Relaxed point defects in CdBe3Te4 (P-43m)

Each is one defect in a periodic cell, named by the atoms that it adds and removes. Nearby atoms may have rearranged, and its site needn't be the most stable one. Unless it was free, the lattice is the bulk crystal's, which may come from another functional.

One interstitial H atom (Be18Cd6HTe24, charge +1), relaxed in r2SCAN+rVV10:
49
Lattice="-5.8714 -5.8714 5.8714 -5.8714 5.8714 5.8714 -5.8714 0 -11.7428" pbc="T T T"
Te -7.446 1.572 -7.453
Te -10.141 4.271 -7.449
Be -8.776 -2.804 -5.981
Cd -5.868 0.009 -5.874
Be -8.82 2.897 -5.861
Te -10.423 -4.012 -4.547
Te -7.445 -1.581 -4.3
Te -10.167 1.55 -4.291
Te -13.33 4.272 -4.267
H -9.332 -4.729 -3.441
Be -11.865 -2.807 -2.899
Be -8.804 -0.01 -2.927
Be -2.928 -0.024 -2.924
Be -11.744 2.895 -2.945
Be -5.838 2.873 -2.914
Te -7.444 -4.321 -1.57
Te -10.175 -1.588 -1.574
Te -4.298 -1.596 -1.577
Te -7.44 1.543 -1.561
Te -13.337 1.575 -1.569
Te -10.182 4.224 -1.519
Be -8.84 -2.957 0.022
Cd -11.742 0.012 -0.006
Cd -5.859 -0.033 0.008
Be -8.783 2.879 0.045
Te -10.153 -4.333 1.587
Te -13.261 -1.642 1.561
Te -7.467 -1.588 1.565
Te -10.161 1.542 1.588
Te -4.302 1.578 1.559
Te -7.442 4.28 1.588
Be -5.898 -2.936 2.919
Be -8.803 -0.018 2.944
Be -2.939 0.034 2.902
Be -11.721 2.917 2.911
Be -5.872 2.917 2.941
Be -14.365 -0.366 3.25
Te -4.317 -1.52 4.232
Te -7.451 -4.297 4.307
Te -10.165 -1.594 4.286
Te -7.451 1.565 4.299
Cd -5.932 5.746 5.813
Be -8.827 -2.935 5.872
Cd -11.717 -0.047 5.892
Cd -5.876 0.004 5.865
Be -8.813 2.921 5.867
Te -7.512 -1.511 7.434
Te -10.197 1.585 7.444
Be -8.852 0.035 8.811

One interstitial H atom (Be18Cd6HTe24, charge -1), loosely relaxed in r2SCAN+rVV10:
49
Lattice="-5.8714 -5.8714 5.8714 -5.8714 5.8714 5.8714 -5.8714 0 -11.7428" pbc="T T T"
Te -7.413 -1.529 -10.158
Te -7.482 1.592 -7.446
Cd -5.846 0.049 -5.902
Be -8.822 2.95 -5.851
Be -8.218 -3.463 -5.222
Te -10.219 1.6 -4.29
Te -10.225 -4.38 -4.195
Te -7.494 -1.379 -4.245
Be -11.786 -2.93 -2.933
Be -2.891 0.032 -2.854
Be -8.874 0.087 -2.871
Be -11.787 2.935 -2.916
Be -5.898 2.944 -2.929
Te -10.156 -1.619 -1.61
Te -4.188 -1.576 -1.6
Te -13.323 1.554 -1.57
Te -7.555 -4.384 -1.514
Te -7.453 1.604 -1.522
Te -10.216 4.207 -1.503
Cd -5.777 -0.04 -0.078
Be -8.834 -2.927 0.023
Cd -11.695 -0.057 -0.039
Be -8.802 2.939 0.07
H -13.173 1.619 1.423
Te -7.454 -1.521 1.512
Te -4.295 1.629 1.519
Te -10.17 -4.287 1.609
Te -13.342 -1.563 1.593
Te -10.175 1.566 1.586
Te -7.419 4.348 1.578
Be -12.407 2.402 2.344
Be -5.843 -2.821 2.878
Be -8.793 0.025 2.93
Be -2.999 0.028 2.896
Be -5.867 2.947 2.911
Be -14.786 -0.096 3.043
Te -4.253 -1.573 4.199
Te -7.39 -4.202 4.274
Te -10.155 -1.556 4.267
Te -7.414 1.588 4.292
Cd -5.874 -5.852 5.812
Cd -5.793 -0.045 5.78
Be -8.786 -2.889 5.856
Cd -11.684 0.02 5.864
Be -8.75 3.021 5.853
Te -7.429 -1.526 7.428
Te -10.144 1.627 7.407
Be -8.822 0.032 8.788
Te -10.158 -1.563 10.147

One interstitial H atom (Be18Cd6HTe24, atomic moments summing to 0.6 μB), loosely relaxed in r2SCAN+rVV10:
49
Lattice="-5.8714 -5.8714 5.8714 -5.8714 5.8714 5.8714 -5.8714 0 -11.7428" pbc="T T T"
Te -7.429 1.59 -7.474
Be -8.796 -2.789 -5.946
Cd -11.733 -0.001 -5.868
Cd -5.857 0.002 -5.907
Be -8.777 2.905 -5.846
Te -10.44 -3.913 -4.567
Te -7.432 -1.554 -4.288
Te -10.159 1.56 -4.287
Te -13.285 4.296 -4.268
Be -11.828 -2.791 -2.924
Be -8.795 0.001 -2.918
Be -2.927 -0.02 -2.942
Be -11.723 2.901 -2.903
Be -5.814 2.857 -2.919
Te -7.48 -4.314 -1.598
Te -10.167 -1.559 -1.562
Te -4.288 -1.584 -1.568
Te -16.01 -1.576 -1.535
Te -7.421 1.539 -1.543
Te -13.347 1.592 -1.549
Te -10.149 4.175 -1.472
Be -8.818 -2.956 0
Cd -11.766 0.008 0.022
Cd -5.842 -0.026 0.023
Be -8.786 2.858 0.077
Te -10.141 -4.341 1.57
Te -13.223 -1.687 1.593
Te -7.469 -1.568 1.569
Te -10.171 1.535 1.622
Te -4.29 1.606 1.559
Te -7.421 4.284 1.591
H -15.394 0.388 2.235
Be -5.895 -2.908 2.924
Be -2.917 0.056 2.884
Be -11.745 2.917 2.945
Be -8.806 -0.012 2.966
Be -5.854 2.942 2.963
Be -14.516 -0.302 3.107
Te -4.292 -1.486 4.212
Te -7.477 -4.281 4.271
Te -10.17 -1.581 4.304
Te -7.44 1.579 4.312
Cd -5.905 5.857 5.836
Be -8.815 -2.909 5.869
Cd -11.748 0.016 5.869
Be -8.792 2.947 5.886
Te -7.527 -1.477 7.454
Te -10.192 1.609 7.455
Be -8.864 0.059 8.832
